Relaxed structures: P213 ZrOS(100) on P-3m1 SrMg2Sb2(0001)

3 cells of ZrOS(100) on 5 of SrMg2Sb2(0001), with [011] along [1-100]; the film is strained by +1.1% and −2.7% in the plane and +0.9% along its normal. The learned potential PET-MAD placed the film on the substrate, for up to three pairs of terminations. DFT then relaxed up to 6 Å on each side of the interface, with the rest of the substrate held and the rest of the film rigid, and the same atoms of each slab alone.

The strained slab of P213 ZrOS(100) alone (42 O, 42 S and 42 Zr atoms), relaxed in r2SCAN+rVV10:
126
Lattice="0 8.1642 0 -11.784 -4.0821 0 0 0 34.56" pbc="T T F"
S -10.302 -0.151 6.843
S -2.483 -0.116 6.839
S -6.475 3.989 6.835
O -8.897 2.202 7.911
O -1.006 2.19 7.912
O -4.936 6.255 7.897
Zr -6.998 2.276 8.346
Zr -10.894 -1.839 8.356
Zr -3.046 6.347 8.351
Zr -10.204 1.318 9.031
Zr -2.341 1.332 9.025
Zr -6.269 5.419 9.027
S -5.015 0.85 9.385
S -8.936 4.911 9.423
S -1.084 4.924 9.396
O -10.189 -0.586 9.776
O -2.332 -0.57 9.77
O -6.25 3.514 9.76
O -6.91 -1.366 10.543
O -10.841 2.706 10.546
O -2.982 2.713 10.544
S -8.21 1.361 10.66
S -0.354 1.357 10.67
S -4.279 5.448 10.665
Zr -8.869 -1.262 11.169
Zr -4.943 2.822 11.159
Zr -1.016 6.904 11.163
Zr -5.503 -0.703 11.926
Zr -9.434 3.379 11.923
Zr -1.577 3.378 11.927
O -9.602 -2.757 12.416
O -5.676 1.326 12.408
O -1.747 5.407 12.411
S -10.841 -0.001 12.545
S -2.985 -0.001 12.545
S -6.912 4.08 12.542
S -7.573 -0.693 13.451
O -8.867 2.12 13.513
O -1.011 2.12 13.513
S -11.501 3.39 13.451
S -3.645 3.39 13.451
O -4.939 6.202 13.513
Zr -10.806 -2.152 14.011
Zr -6.878 1.93 14.011
Zr -2.95 6.012 14.011
Zr -10.284 1.349 14.828
Zr -2.428 1.349 14.828
Zr -6.356 5.431 14.828
O -10.092 -0.679 15.302
O -2.236 -0.679 15.302
O -6.165 3.403 15.302
S -4.954 0.676 15.387
S -8.882 4.759 15.387
S -1.026 4.758 15.387
S -8.206 1.35 16.334
S -0.349 1.35 16.334
S -4.277 5.432 16.334
O -6.911 -1.455 16.39
O -10.839 2.627 16.39
O -2.983 2.627 16.39
Zr -8.9 -1.271 16.892
Zr -4.972 2.811 16.892
Zr -1.044 6.893 16.892
Zr -5.492 -0.689 17.706
Zr -9.42 3.393 17.706
Zr -1.564 3.393 17.706
O -9.61 -2.746 18.183
O -5.682 1.337 18.183
O -1.754 5.418 18.183
S -10.822 -0.015 18.267
S -2.966 -0.015 18.267
S -6.894 4.067 18.267
S -7.573 -0.693 19.21
S -11.501 3.39 19.21
S -3.645 3.39 19.21
O -8.867 2.12 19.272
O -1.011 2.12 19.272
O -4.939 6.202 19.272
Zr -10.806 -2.152 19.77
Zr -6.878 1.93 19.77
Zr -2.95 6.012 19.77
Zr -10.284 1.349 20.587
Zr -2.428 1.349 20.587
Zr -6.356 5.431 20.587
O -10.092 -0.679 21.062
O -2.236 -0.679 21.062
S -4.954 0.676 21.146
O -6.165 3.403 21.062
S -8.882 4.759 21.146
S -1.026 4.758 21.146
S -8.182 1.341 22.065
S -0.326 1.341 22.065
S -4.254 5.424 22.065
O -6.934 -1.452 22.17
O -10.862 2.63 22.17
O -3.006 2.63 22.17
Zr -8.925 -1.279 22.665
Zr -4.997 2.803 22.665
Zr -1.069 6.885 22.665
Zr -5.524 -0.61 23.415
Zr -9.451 3.472 23.415
Zr -1.596 3.472 23.415
S -10.803 0.023 23.911
S -2.947 0.023 23.911
S -6.875 4.105 23.911
O -9.554 -2.721 24.06
O -5.626 1.361 24.06
O -1.698 5.443 24.06
O -8.793 2.135 24.811
O -0.937 2.135 24.811
O -4.865 6.218 24.811
S -7.508 -0.704 25.197
S -11.437 3.378 25.197
S -3.58 3.378 25.197
Zr -10.868 -2.006 25.577
Zr -6.94 2.076 25.577
Zr -3.012 6.158 25.577
Zr -10.064 1.285 26.166
Zr -2.208 1.285 26.166
Zr -6.136 5.367 26.166
O -10.395 -0.534 26.744
O -2.539 -0.534 26.744
O -6.467 3.548 26.744
S -8.318 1.58 27.727
S -0.462 1.58 27.727
S -4.39 5.662 27.727
